Relaxed structures from a DFT study of an adlayer of SiCl on Si-terminated NiSi2(111)

They can include metastable forms and reference structures, such as a clean host or a free molecule. Learned potentials proposed many of the starting structures, and made any amorphous part.

A slab (Cl11Ni36Si83), relaxed in rev-vdW-DF2 with the first 54 atoms held:
130
Lattice="11.5344 0 0 -5.7672 9.9891 0 0 0 30" pbc="T T F"
Si 0 2.22 6
Si 3.845 2.22 6
Si 7.69 2.22 6
Si -1.922 5.55 6
Si 1.922 5.55 6
Si 5.767 5.55 6
Si -3.845 8.879 6
Si 0 8.879 6
Si 3.845 8.879 6
Ni 1.922 1.11 6.785
Ni 5.767 1.11 6.785
Ni 9.612 1.11 6.785
Ni 0 4.44 6.785
Ni 3.845 4.44 6.785
Ni 7.69 4.44 6.785
Ni -1.922 7.769 6.785
Ni 1.922 7.769 6.785
Ni 5.767 7.769 6.785
Si 0 0 7.57
Si 3.845 0 7.57
Si 7.69 0 7.57
Si -1.922 3.33 7.57
Si 1.922 3.33 7.57
Si 5.767 3.33 7.57
Si -3.845 6.659 7.57
Si 0 6.659 7.57
Si 3.845 6.659 7.57
Si 1.922 1.11 9.139
Si 5.767 1.11 9.139
Si 9.612 1.11 9.139
Si 0 4.44 9.139
Si 3.845 4.44 9.139
Si 7.69 4.44 9.139
Si -1.922 7.769 9.139
Si 1.922 7.769 9.139
Si 5.767 7.769 9.139
Ni 0 0 9.924
Ni 3.845 0 9.924
Ni 7.69 0 9.924
Ni -1.922 3.33 9.924
Ni 1.922 3.33 9.924
Ni 5.767 3.33 9.924
Ni -3.845 6.659 9.924
Ni 0 6.659 9.924
Ni 3.845 6.659 9.924
Si 0 2.22 10.709
Si 3.845 2.22 10.709
Si 7.69 2.22 10.709
Si -1.922 5.55 10.709
Si 1.922 5.55 10.709
Si 5.767 5.55 10.709
Si -3.845 8.879 10.709
Si 0 8.879 10.709
Si 3.845 8.879 10.709
Si 7.717 0.002 12.27
Si -1.879 3.318 12.281
Si 1.963 3.276 12.273
Si 5.789 3.32 12.283
Si -3.811 6.64 12.282
Si 0.058 6.617 12.281
Si 3.876 6.635 12.271
Si -5.737 9.981 12.276
Si -1.893 9.954 12.263
Ni 0.032 8.849 13.046
Ni -3.813 8.867 13.046
Ni 3.865 8.874 13.021
Ni 0.041 2.202 13.085
Ni 3.876 2.154 13.092
Ni 7.721 2.234 13.057
Ni -1.864 5.536 13.054
Ni 1.979 5.472 13.062
Ni 5.791 5.549 13.074
Si 1.975 7.718 13.743
Si 5.835 1.072 13.839
Si 9.644 1.096 13.809
Si 7.732 4.465 13.847
Si -1.898 7.75 13.828
Si 5.784 7.784 13.828
Si 1.923 1.073 13.917
Si 0.043 4.409 13.89
Si 3.912 4.39 13.862
Si 3.927 2.11 15.403
Si 7.758 2.275 15.418
Si 2.044 5.389 15.435
Si -1.827 5.548 15.439
Si -3.844 8.817 15.403
Si 0.106 8.784 15.382
Si 3.856 8.888 15.406
Si 0.03 2.176 15.501
Si 5.793 5.607 15.461
Ni 2.016 7.616 15.993
Ni 9.602 1.131 16.089
Ni 5.751 7.857 16.116
Ni 5.918 1.044 16.197
Ni 3.942 4.292 16.218
Ni 0.041 4.427 16.235
Ni 7.755 4.564 16.151
Ni -1.898 7.755 16.16
Ni 1.911 0.994 16.319
Si -1.834 9.951 16.78
Si 5.99 3.378 16.875
Si 0.194 6.626 16.901
Si 3.908 6.564 16.943
Si 2.021 9.826 16.875
Si 9.542 3.35 16.993
Si 11.432 0.005 17.129
Si 2.078 3.157 17.064
Si -3.862 6.736 17.06
Si 4.169 3.212 18.397
Si -1.256 7.583 18.404
Si 5.487 1.246 18.481
Si 0.518 4.147 18.494
Si 2.193 0.073 18.628
Si 6.738 7.919 18.94
Si 2.884 9.219 18.967
Si 4.408 7.4 19.134
Si 10.415 0.668 19.314
Si -1.327 2.975 19.282
Cl 7.114 2.021 19.637
Cl -1.848 5.961 19.582
Si -1.457 9.566 19.635
Cl 1.487 5.456 19.774
Cl 1.866 1.627 20.061
Cl 4.49 4.055 20.235
Cl 1.541 8.854 20.505
Cl -4.17 7.54 20.919
Cl 4.082 6.914 21.146
Cl -1.937 3.426 21.219
Cl 10.884 0.161 21.296
Cl -1.394 9.509 21.709

A slab (Cl11Ni36Si83), relaxed in rev-vdW-DF2 with the first 54 atoms held:
130
Lattice="11.5344 0 0 -5.7672 9.9891 0 0 0 30" pbc="T T F"
Si 0 2.22 6
Si 3.845 2.22 6
Si 7.69 2.22 6
Si -1.922 5.55 6
Si 1.922 5.55 6
Si 5.767 5.55 6
Si -3.845 8.879 6
Si 0 8.879 6
Si 3.845 8.879 6
Ni 1.922 1.11 6.785
Ni 5.767 1.11 6.785
Ni 9.612 1.11 6.785
Ni 0 4.44 6.785
Ni 3.845 4.44 6.785
Ni 7.69 4.44 6.785
Ni -1.922 7.769 6.785
Ni 1.922 7.769 6.785
Ni 5.767 7.769 6.785
Si 0 0 7.57
Si 3.845 0 7.57
Si 7.69 0 7.57
Si -1.922 3.33 7.57
Si 1.922 3.33 7.57
Si 5.767 3.33 7.57
Si -3.845 6.659 7.57
Si 0 6.659 7.57
Si 3.845 6.659 7.57
Si 1.922 1.11 9.139
Si 5.767 1.11 9.139
Si 9.612 1.11 9.139
Si 0 4.44 9.139
Si 3.845 4.44 9.139
Si 7.69 4.44 9.139
Si -1.922 7.769 9.139
Si 1.922 7.769 9.139
Si 5.767 7.769 9.139
Ni 0 0 9.924
Ni 3.845 0 9.924
Ni 7.69 0 9.924
Ni -1.922 3.33 9.924
Ni 1.922 3.33 9.924
Ni 5.767 3.33 9.924
Ni -3.845 6.659 9.924
Ni 0 6.659 9.924
Ni 3.845 6.659 9.924
Si 0 2.22 10.709
Si 3.845 2.22 10.709
Si 7.69 2.22 10.709
Si -1.922 5.55 10.709
Si 1.922 5.55 10.709
Si 5.767 5.55 10.709
Si -3.845 8.879 10.709
Si 0 8.879 10.709
Si 3.845 8.879 10.709
Si 0.018 0.004 12.28
Si -1.874 3.324 12.276
Si 1.964 3.281 12.273
Si 5.797 3.321 12.286
Si 0.032 6.606 12.274
Si 3.866 6.636 12.267
Si -3.842 6.662 12.288
Si -1.912 9.952 12.266
Si 1.94 9.961 12.271
Ni 7.753 2.205 13.016
Ni -1.913 5.546 13.041
Ni 0 8.818 13.039
Ni 3.864 8.864 13.035
Ni 0.038 2.222 13.116
Ni 3.883 2.16 13.085
Ni 1.965 5.484 13.054
Ni 5.767 5.555 13.105
Ni -3.843 8.89 13.089
Si 5.851 1.053 13.78
Si 9.656 1.076 13.833
Si 7.71 4.427 13.815
Si 1.957 7.727 13.766
Si 1.923 1.094 13.945
Si 0.003 4.445 13.867
Si 3.88 4.384 13.876
Si -1.937 7.749 13.854
Si 5.772 7.787 13.885
Si 3.943 2.095 15.388
Si 7.817 2.205 15.358
Si 2.003 5.422 15.405
Si -1.893 5.546 15.416
Si 0.05 8.752 15.369
Si 3.839 8.868 15.422
Si 0.016 2.22 15.519
Si 5.763 5.593 15.475
Si -3.884 8.88 15.467
Ni 1.963 7.629 16.031
Ni 5.987 0.986 16.084
Ni 9.649 1.087 16.141
Ni 7.703 4.445 16.111
Ni -0.023 4.507 16.212
Ni -1.994 7.741 16.203
Ni 5.72 7.846 16.224
Ni 3.915 4.26 16.272
Ni 1.917 1.078 16.402
Si 5.934 3.239 16.788
Si -1.813 9.961 16.79
Si 2.035 9.807 16.947
Si 1.928 3.304 16.955
Si 9.526 3.333 17.002
Si 3.81 6.517 16.965
Si 7.693 6.557 17.003
Si 0.106 6.697 16.988
Si 11.493 0.034 17.217
Si 5.892 1.25 18.381
Si 4.186 3.182 18.387
Si 0.489 4.274 18.492
Si 6.267 7.626 18.513
Si -1.367 7.738 18.476
Si 2.714 1.302 18.669
Si 2.9 9.225 19.074
Si -1.282 2.994 19.283
Si 4.132 7.206 19.265
Si 10.482 0.659 19.404
Si -1.391 9.864 19.533
Cl 7.359 2.191 19.613
Cl 1.444 5.574 19.817
Cl -1.981 6.219 19.781
Cl -4.138 8.585 19.998
Cl 4.643 4.091 20.166
Cl 1.699 2.051 20.406
Cl 1.572 9.001 20.656
Cl -1.782 3.539 21.229
Cl 4.109 6.87 21.33
Cl 10.762 0.241 21.444
Cl -1.41 9.802 21.624

A slab (Cl11Ni36Si83), relaxed in rev-vdW-DF2 with the first 54 atoms held:
130
Lattice="11.5344 0 0 -5.7672 9.9891 0 0 0 30" pbc="T T F"
Si 0 2.22 6
Si 3.845 2.22 6
Si 7.69 2.22 6
Si -1.922 5.55 6
Si 1.922 5.55 6
Si 5.767 5.55 6
Si -3.845 8.879 6
Si 0 8.879 6
Si 3.845 8.879 6
Ni 1.922 1.11 6.785
Ni 5.767 1.11 6.785
Ni 9.612 1.11 6.785
Ni 0 4.44 6.785
Ni 3.845 4.44 6.785
Ni 7.69 4.44 6.785
Ni -1.922 7.769 6.785
Ni 1.922 7.769 6.785
Ni 5.767 7.769 6.785
Si 0 0 7.57
Si 3.845 0 7.57
Si 7.69 0 7.57
Si -1.922 3.33 7.57
Si 1.922 3.33 7.57
Si 5.767 3.33 7.57
Si -3.845 6.659 7.57
Si 0 6.659 7.57
Si 3.845 6.659 7.57
Si 1.922 1.11 9.139
Si 5.767 1.11 9.139
Si 9.612 1.11 9.139
Si 0 4.44 9.139
Si 3.845 4.44 9.139
Si 7.69 4.44 9.139
Si -1.922 7.769 9.139
Si 1.922 7.769 9.139
Si 5.767 7.769 9.139
Ni 0 0 9.924
Ni 3.845 0 9.924
Ni 7.69 0 9.924
Ni -1.922 3.33 9.924
Ni 1.922 3.33 9.924
Ni 5.767 3.33 9.924
Ni -3.845 6.659 9.924
Ni 0 6.659 9.924
Ni 3.845 6.659 9.924
Si 0 2.22 10.709
Si 3.845 2.22 10.709
Si 7.69 2.22 10.709
Si -1.922 5.55 10.709
Si 1.922 5.55 10.709
Si 5.767 5.55 10.709
Si -3.845 8.879 10.709
Si 0 8.879 10.709
Si 3.845 8.879 10.709
Si -1.889 3.334 12.282
Si 1.959 3.276 12.28
Si 5.806 3.311 12.261
Si 3.855 6.643 12.261
Si -3.788 6.66 12.264
Si 0.033 6.665 12.282
Si -1.866 9.94 12.29
Si -5.752 9.971 12.289
Si 1.946 9.979 12.272
Ni 7.721 2.215 13.032
Ni 1.921 5.497 13.05
Ni 5.82 5.567 12.995
Ni 3.918 2.15 13.077
Ni 0.018 2.207 13.065
Ni -1.874 5.566 13.075
Ni 3.844 8.847 13.061
Ni -3.818 8.856 13.055
Ni 0.063 8.876 13.155
Si 3.902 4.412 13.696
Si 1.947 1.083 13.831
Si 9.617 1.096 13.841
Si 7.733 4.436 13.793
Si 5.787 7.778 13.84
Si -0.022 4.402 13.919
Si 1.963 7.707 13.897
Si -1.897 7.773 13.898
Si 5.885 1.106 13.97
Si 5.818 5.614 15.315
Si -0.017 2.139 15.431
Si 4.002 2.101 15.428
Si 7.796 2.317 15.441
Si 1.956 5.422 15.352
Si -3.803 8.872 15.436
Si 3.831 8.862 15.436
Si -1.905 5.554 15.489
Si 0.133 8.854 15.534
Ni 3.951 4.385 15.951
Ni 7.66 4.551 16.049
Ni 1.919 1.07 16.146
Ni 9.576 1.083 16.124
Ni 5.774 7.834 16.154
Ni -1.887 7.873 16.239
Ni -0.041 4.324 16.336
Ni 1.982 7.539 16.29
Ni 5.992 1.106 16.404
Si 2.05 3.286 16.712
Si 5.867 3.425 16.908
Si 0.017 6.547 16.915
Si 4.03 6.574 16.893
Si 4.016 0.056 17.002
Si 7.608 6.719 16.964
Si 11.525 0.005 17.053
Si 2.073 9.747 17.074
Si -1.581 2.992 17.511
Si 2.427 0.948 18.437
Si 4.141 4.406 18.385
Si 2.203 6.314 18.392
Si -1.469 7.327 18.493
Si 6.709 1.877 18.625
Si 0.74 4.392 18.587
Si 10.601 1.174 18.917
Si 8.231 3.725 19.007
Si -3.319 6.071 19.187
Si 8.42 0.371 19.305
Si 2.47 3.079 19.455
Cl -3.83 9.286 19.636
Cl 5.383 5.36 19.834
Cl -0.512 8.573 19.839
Cl 5.36 1.84 20.21
Cl -0.372 5 20.294
Cl 2.557 7.078 20.256
Cl -0.158 1.394 20.857
Cl 8.5 3.243 21.048
Cl -3.609 6.621 21.176
Cl 2.339 9.928 21.312
Cl 2.707 3.188 21.524

A slab (Cl11Ni36Si83), relaxed in rev-vdW-DF2 with the first 54 atoms held:
130
Lattice="11.5344 0 0 -5.7672 9.9891 0 0 0 30" pbc="T T F"
Si 0 2.22 6
Si 3.845 2.22 6
Si 7.69 2.22 6
Si -1.922 5.55 6
Si 1.922 5.55 6
Si 5.767 5.55 6
Si -3.845 8.879 6
Si 0 8.879 6
Si 3.845 8.879 6
Ni 1.922 1.11 6.785
Ni 5.767 1.11 6.785
Ni 9.612 1.11 6.785
Ni 0 4.44 6.785
Ni 3.845 4.44 6.785
Ni 7.69 4.44 6.785
Ni -1.922 7.769 6.785
Ni 1.922 7.769 6.785
Ni 5.767 7.769 6.785
Si 0 0 7.57
Si 3.845 0 7.57
Si 7.69 0 7.57
Si -1.922 3.33 7.57
Si 1.922 3.33 7.57
Si 5.767 3.33 7.57
Si -3.845 6.659 7.57
Si 0 6.659 7.57
Si 3.845 6.659 7.57
Si 1.922 1.11 9.139
Si 5.767 1.11 9.139
Si 9.612 1.11 9.139
Si 0 4.44 9.139
Si 3.845 4.44 9.139
Si 7.69 4.44 9.139
Si -1.922 7.769 9.139
Si 1.922 7.769 9.139
Si 5.767 7.769 9.139
Ni 0 0 9.924
Ni 3.845 0 9.924
Ni 7.69 0 9.924
Ni -1.922 3.33 9.924
Ni 1.922 3.33 9.924
Ni 5.767 3.33 9.924
Ni -3.845 6.659 9.924
Ni 0 6.659 9.924
Ni 3.845 6.659 9.924
Si 0 2.22 10.709
Si 3.845 2.22 10.709
Si 7.69 2.22 10.709
Si -1.922 5.55 10.709
Si 1.922 5.55 10.709
Si 5.767 5.55 10.709
Si -3.845 8.879 10.709
Si 0 8.879 10.709
Si 3.845 8.879 10.709
Si 1.974 3.322 12.278
Si 5.793 3.318 12.277
Si 9.626 3.291 12.279
Si -3.803 6.655 12.264
Si 0.038 6.666 12.281
Si 3.891 6.651 12.261
Si 5.777 9.948 12.269
Si -1.883 9.969 12.289
Si 1.94 9.961 12.289
Ni 0.046 2.183 12.996
Ni -1.884 5.526 13.018
Ni 1.976 5.571 13.035
Ni 3.888 2.197 13.084
Ni 7.675 2.185 13.091
Ni 5.819 5.561 13.053
Ni 3.858 8.826 13.11
Ni -3.834 8.867 13.072
Ni 0.033 8.874 13.12
Si 0.069 4.418 13.733
Si 9.638 1.087 13.761
Si 3.886 4.437 13.785
Si 7.726 4.414 13.816
Si -1.895 7.75 13.822
Si 1.967 1.09 13.86
Si 5.793 7.76 13.906
Si 5.778 1.071 14.004
Si 1.93 7.758 13.958
Si 0.084 2.171 15.322
Si -1.804 5.449 15.346
Si 2.031 5.561 15.421
Si 5.834 5.586 15.393
Si -3.794 8.87 15.433
Si 3.887 2.206 15.464
Si 7.681 2.17 15.496
Si 3.829 8.834 15.503
Si 0.01 8.846 15.573
Ni 9.658 1.111 16.014
Ni 0.15 4.374 15.991
Ni 3.953 4.443 16.053
Ni 7.723 4.41 16.135
Ni -1.898 7.679 16.093
Ni 1.963 1.089 16.215
Ni 1.926 7.745 16.341
Ni 5.808 7.76 16.312
Ni 5.728 1.032 16.443
Si 11.503 0.026 16.834
Si -3.745 6.584 16.8
Si -1.66 3.23 16.893
Si 1.998 3.367 16.912
Si 5.838 3.414 16.938
Si -0.017 6.472 16.994
Si 3.951 6.567 17.038
Si 7.823 0.099 17.112
Si -2.002 9.872 17.221
Si 8.644 4.593 18.286
Si 4.893 1.987 18.54
Si 1.402 1.181 18.554
Si 1.963 7.615 18.633
Si 6.615 7.703 18.616
Si -1.397 6.332 18.935
Si -2.636 8.353 19.04
Cl -0.266 2.535 19.146
Si 3.051 3.435 19.069
Si 3.184 9.574 19.236
Si 3.236 5.811 19.317
Si 5.564 9.56 19.496
Cl 0.349 8.456 19.733
Cl 8.09 3.354 19.845
Cl 6.412 6.022 19.882
Cl 5.544 1.544 20.433
Cl -0.701 5.565 20.752
Cl 2.454 2.987 21.037
Cl -2.515 8.999 21.027
Cl 8.408 0.26 21.119
Cl 3.564 6.338 21.309
Cl 5.845 9.767 21.547

A slab (Cl12Ni36Si84), relaxed in rev-vdW-DF2 with the first 54 atoms held:
132
Lattice="11.5344 0 0 -5.7672 9.9891 0 0 0 30" pbc="T T F"
Si 0 2.22 6
Si 3.845 2.22 6
Si 7.69 2.22 6
Si -1.922 5.55 6
Si 1.922 5.55 6
Si 5.767 5.55 6
Si -3.845 8.879 6
Si 0 8.879 6
Si 3.845 8.879 6
Ni 1.922 1.11 6.785
Ni 5.767 1.11 6.785
Ni 9.612 1.11 6.785
Ni 0 4.44 6.785
Ni 3.845 4.44 6.785
Ni 7.69 4.44 6.785
Ni -1.922 7.769 6.785
Ni 1.922 7.769 6.785
Ni 5.767 7.769 6.785
Si 0 0 7.57
Si 3.845 0 7.57
Si 7.69 0 7.57
Si -1.922 3.33 7.57
Si 1.922 3.33 7.57
Si 5.767 3.33 7.57
Si -3.845 6.659 7.57
Si 0 6.659 7.57
Si 3.845 6.659 7.57
Si 1.922 1.11 9.139
Si 5.767 1.11 9.139
Si 9.612 1.11 9.139
Si 0 4.44 9.139
Si 3.845 4.44 9.139
Si 7.69 4.44 9.139
Si -1.922 7.769 9.139
Si 1.922 7.769 9.139
Si 5.767 7.769 9.139
Ni 0 0 9.924
Ni 3.845 0 9.924
Ni 7.69 0 9.924
Ni -1.922 3.33 9.924
Ni 1.922 3.33 9.924
Ni 5.767 3.33 9.924
Ni -3.845 6.659 9.924
Ni 0 6.659 9.924
Ni 3.845 6.659 9.924
Si 0 2.22 10.709
Si 3.845 2.22 10.709
Si 7.69 2.22 10.709
Si -1.922 5.55 10.709
Si 1.922 5.55 10.709
Si 5.767 5.55 10.709
Si -3.845 8.879 10.709
Si 0 8.879 10.709
Si 3.845 8.879 10.709
Si 0.031 0.016 12.276
Si -1.9 3.328 12.265
Si 1.944 3.336 12.278
Si 5.777 3.311 12.264
Si -3.827 6.65 12.264
Si 0.044 6.595 12.288
Si 3.883 6.651 12.274
Si -1.877 9.949 12.274
Si 1.967 9.956 12.286
Ni 3.842 2.187 13.023
Ni 7.718 2.218 13.044
Ni -3.814 8.881 13.025
Ni 0.016 2.247 13.063
Ni -1.933 5.532 13.072
Ni 1.999 5.546 13.12
Ni 5.795 5.519 13.085
Ni 0.063 8.788 13.069
Ni 3.9 8.87 13.069
Si 5.784 1.066 13.707
Si 9.659 1.128 13.825
Si 5.823 7.761 13.832
Si 1.904 1.114 13.856
Si 3.876 4.365 13.915
Si 7.712 4.41 13.907
Si 0.031 4.458 13.88
Si -1.911 7.751 13.851
Si 2.015 7.739 13.954
Si 3.841 2.107 15.363
Si 7.669 2.203 15.391
Si -1.929 5.497 15.436
Si 5.785 5.511 15.403
Si 0.107 8.72 15.429
Si -3.79 8.887 15.369
Si 3.96 8.965 15.42
Si 0.051 2.297 15.515
Si 2.033 5.426 15.523
Ni 5.735 0.933 15.929
Ni 9.612 1.184 16.1
Ni 1.898 1.044 16.161
Ni -0.019 4.557 16.186
Ni -1.935 7.709 16.199
Ni 5.854 7.793 16.167
Ni 3.945 4.207 16.309
Ni 7.634 4.396 16.334
Ni 2.15 7.797 16.374
Si 4 6.543 16.829
Si 7.726 0.092 16.925
Si -3.781 6.638 16.878
Si -1.941 9.969 16.876
Si -0.016 0.038 17.024
Si -1.939 3.358 17.015
Si 0.188 6.712 16.971
Si 5.85 3 17.051
Si 2.602 2.718 17.618
Si 0.672 3.811 18.215
Si 4.431 4.845 18.485
Si 6.79 4.991 18.468
Si 6.139 7.46 18.495
Si -1.257 7.745 18.465
Si 6.34 1.151 18.568
Si 2.802 8.353 18.648
Si 10.116 0.26 18.98
Si -1.157 2.602 19.149
Si -1.194 9.881 19.502
Si 3.247 1.803 19.716
Cl 1.375 5.111 19.732
Si 4.226 6.807 19.733
Cl -4.039 8.57 19.683
Cl -1.688 6.268 19.836
Cl 7.551 1.659 20.224
Cl 1.398 8.362 20.202
Cl 7.245 4.821 20.475
Cl 1.563 1.63 20.898
Cl 4.442 3.048 20.91
Cl 4.695 9.701 21.008
Cl -1.357 3.293 21.096
Cl -1.118 9.487 21.585
Cl 4.16 6.488 21.774

A slab (Cl12Ni36Si84), relaxed in rev-vdW-DF2 with the first 54 atoms held:
132
Lattice="11.5344 0 0 -5.7672 9.9891 0 0 0 30" pbc="T T F"
Si 0 2.22 6
Si 3.845 2.22 6
Si 7.69 2.22 6
Si -1.922 5.55 6
Si 1.922 5.55 6
Si 5.767 5.55 6
Si -3.845 8.879 6
Si 0 8.879 6
Si 3.845 8.879 6
Ni 1.922 1.11 6.785
Ni 5.767 1.11 6.785
Ni 9.612 1.11 6.785
Ni 0 4.44 6.785
Ni 3.845 4.44 6.785
Ni 7.69 4.44 6.785
Ni -1.922 7.769 6.785
Ni 1.922 7.769 6.785
Ni 5.767 7.769 6.785
Si 0 0 7.57
Si 3.845 0 7.57
Si 7.69 0 7.57
Si -1.922 3.33 7.57
Si 1.922 3.33 7.57
Si 5.767 3.33 7.57
Si -3.845 6.659 7.57
Si 0 6.659 7.57
Si 3.845 6.659 7.57
Si 1.922 1.11 9.139
Si 5.767 1.11 9.139
Si 9.612 1.11 9.139
Si 0 4.44 9.139
Si 3.845 4.44 9.139
Si 7.69 4.44 9.139
Si -1.922 7.769 9.139
Si 1.922 7.769 9.139
Si 5.767 7.769 9.139
Ni 0 0 9.924
Ni 3.845 0 9.924
Ni 7.69 0 9.924
Ni -1.922 3.33 9.924
Ni 1.922 3.33 9.924
Ni 5.767 3.33 9.924
Ni -3.845 6.659 9.924
Ni 0 6.659 9.924
Ni 3.845 6.659 9.924
Si 0 2.22 10.709
Si 3.845 2.22 10.709
Si 7.69 2.22 10.709
Si -1.922 5.55 10.709
Si 1.922 5.55 10.709
Si 5.767 5.55 10.709
Si -3.845 8.879 10.709
Si 0 8.879 10.709
Si 3.845 8.879 10.709
Si 7.704 0.013 12.274
Si -1.891 3.331 12.264
Si 1.963 3.289 12.267
Si 5.77 3.331 12.279
Si -3.821 6.646 12.283
Si 0.066 6.638 12.285
Si 3.884 6.635 12.278
Si -5.745 9.978 12.269
Si -1.898 9.967 12.267
Ni 0.03 2.212 13.047
Ni -1.869 5.545 13.037
Ni -3.826 8.874 13.048
Ni 3.857 8.865 13.028
Ni 3.858 2.171 13.107
Ni 7.704 2.272 13.056
Ni 1.997 5.481 13.07
Ni 5.79 5.546 13.113
Ni 0.026 8.872 13.069
Si 9.628 1.091 13.764
Si 1.965 7.718 13.777
Si -1.912 7.762 13.816
Si 1.907 1.079 13.906
Si 5.816 1.101 13.87
Si 0.053 4.422 13.852
Si 3.917 4.393 13.938
Si 7.736 4.497 13.902
Si 5.778 7.782 13.864
Si 3.845 2.133 15.434
Si 0.007 2.162 15.406
Si 7.704 2.305 15.388
Si -1.79 5.59 15.384
Si -3.872 8.843 15.412
Si 0.088 8.818 15.414
Si 3.845 8.862 15.411
Si 2.079 5.409 15.465
Si 5.809 5.606 15.519
Ni 9.551 1.114 16.026
Ni 1.989 7.619 16.041
Ni -1.91 7.78 16.137
Ni 0.094 4.456 16.184
Ni 5.751 7.845 16.166
Ni 1.823 1.025 16.315
Ni 5.879 1.108 16.256
Ni 7.813 4.663 16.273
Ni 3.975 4.295 16.351
Si -1.854 3.289 16.781
Si 1.973 9.852 16.842
Si -1.891 9.978 16.779
Si 6.006 3.35 17.023
Si 3.898 6.567 16.99
Si 0.13 6.66 16.981
Si 1.955 3.174 17.109
Si 11.324 0.034 17.185
Si -3.81 6.844 17.199
Si 5.386 1.277 18.54
Si 3.961 3.194 18.485
Si 0.226 4.175 18.481
Si -1.436 7.617 18.473
Si 2.024 0.219 18.59
Si 7.772 4.142 18.56
Si 2.762 9.214 18.932
Si 6.66 8.1 18.997
Si 4.372 7.477 19.129
Si 10.107 0.86 19.345
Si -1.726 3.214 19.448
Si -1.657 9.66 19.607
Cl 1.368 5.407 19.712
Cl 1.404 1.597 20.085
Cl 6.816 1.808 20.065
Cl 6.713 5.132 20.051
Cl -1.724 6.293 20.068
Cl 1.355 8.635 20.34
Cl 3.92 3.683 20.477
Cl -4.302 8.095 21.035
Cl 4.029 6.794 21.065
Cl 10.368 0.241 21.347
Cl -1.744 3.532 21.532
Cl -1.471 9.715 21.676

A slab (Cl12Ni36Si84), relaxed in rev-vdW-DF2 with the first 54 atoms held:
132
Lattice="11.5344 0 0 -5.7672 9.9891 0 0 0 30" pbc="T T F"
Si 0 2.22 6
Si 3.845 2.22 6
Si 7.69 2.22 6
Si -1.922 5.55 6
Si 1.922 5.55 6
Si 5.767 5.55 6
Si -3.845 8.879 6
Si 0 8.879 6
Si 3.845 8.879 6
Ni 1.922 1.11 6.785
Ni 5.767 1.11 6.785
Ni 9.612 1.11 6.785
Ni 0 4.44 6.785
Ni 3.845 4.44 6.785
Ni 7.69 4.44 6.785
Ni -1.922 7.769 6.785
Ni 1.922 7.769 6.785
Ni 5.767 7.769 6.785
Si 0 0 7.57
Si 3.845 0 7.57
Si 7.69 0 7.57
Si -1.922 3.33 7.57
Si 1.922 3.33 7.57
Si 5.767 3.33 7.57
Si -3.845 6.659 7.57
Si 0 6.659 7.57
Si 3.845 6.659 7.57
Si 1.922 1.11 9.139
Si 5.767 1.11 9.139
Si 9.612 1.11 9.139
Si 0 4.44 9.139
Si 3.845 4.44 9.139
Si 7.69 4.44 9.139
Si -1.922 7.769 9.139
Si 1.922 7.769 9.139
Si 5.767 7.769 9.139
Ni 0 0 9.924
Ni 3.845 0 9.924
Ni 7.69 0 9.924
Ni -1.922 3.33 9.924
Ni 1.922 3.33 9.924
Ni 5.767 3.33 9.924
Ni -3.845 6.659 9.924
Ni 0 6.659 9.924
Ni 3.845 6.659 9.924
Si 0 2.22 10.709
Si 3.845 2.22 10.709
Si 7.69 2.22 10.709
Si -1.922 5.55 10.709
Si 1.922 5.55 10.709
Si 5.767 5.55 10.709
Si -3.845 8.879 10.709
Si 0 8.879 10.709
Si 3.845 8.879 10.709
Si 7.714 0.021 12.277
Si -1.885 3.325 12.273
Si 1.96 3.283 12.269
Si 5.789 3.338 12.284
Si -3.817 6.644 12.279
Si 0.054 6.624 12.287
Si 3.877 6.624 12.287
Si -1.885 9.972 12.259
Si 5.777 9.968 12.266
Ni -3.814 8.884 13.014
Ni 0.041 8.864 13.029
Ni 3.839 8.856 13.035
Ni 0.034 2.19 13.053
Ni 3.876 2.18 13.091
Ni 7.717 2.273 13.089
Ni -1.883 5.535 13.059
Ni 1.975 5.471 13.072
Ni 5.807 5.548 13.125
Si 5.828 1.083 13.842
Si 9.633 1.086 13.787
Si 1.95 7.702 13.797
Si -1.898 7.763 13.783
Si 5.783 7.792 13.825
Si 1.931 1.086 13.88
Si 0.037 4.4 13.872
Si 3.906 4.406 13.906
Si 7.738 4.493 13.968
Si 3.918 2.147 15.405
Si 0.041 2.151 15.433
Si 7.75 2.31 15.446
Si -1.803 5.589 15.422
Si 0.089 8.799 15.385
Si 3.801 8.829 15.419
Si -3.859 8.861 15.351
Si 2.021 5.387 15.479
Si 5.833 5.603 15.538
Ni 9.576 1.081 16.056
Ni 1.923 7.586 16.07
Ni -1.899 7.799 16.068
Ni 5.749 7.871 16.101
Ni 5.91 1.085 16.193
Ni 0.029 4.409 16.198
Ni 1.921 1.016 16.276
Ni 3.954 4.315 16.277
Ni 7.851 4.621 16.41
Si -1.832 9.948 16.722
Si 9.666 3.215 16.906
Si 1.981 9.807 16.875
Si 5.992 3.401 16.963
Si 0.011 6.64 17.047
Si 3.895 6.599 16.965
Si 2.091 3.147 17.073
Si -3.817 6.902 17.062
Si 11.417 0.037 17.152
Si 2.166 0.164 18.52
Si 5.517 1.155 18.467
Si 4.166 3.119 18.491
Si 0.52 4.186 18.457
Si -2.862 5.04 18.652
Si 6.768 8.077 18.933
Si -1.379 7.045 18.977
Si 2.897 9.325 18.972
Si 4.476 7.531 19.079
Si 10.323 0.919 19.301
Si -1.366 3.326 19.544
Cl 1.788 5.473 19.491
Si -1.5 9.426 19.488
Cl 7.106 1.855 19.713
Cl 1.729 1.583 20.018
Cl 7.099 5.018 20.007
Cl 4.25 3.669 20.471
Cl 1.597 8.743 20.474
Cl -4.044 7.986 20.925
Cl -0.853 6.519 20.952
Cl 4.256 6.797 21.016
Cl 10.702 0.204 21.258
Cl -1.384 9.889 21.518
Cl -1.513 3.421 21.628
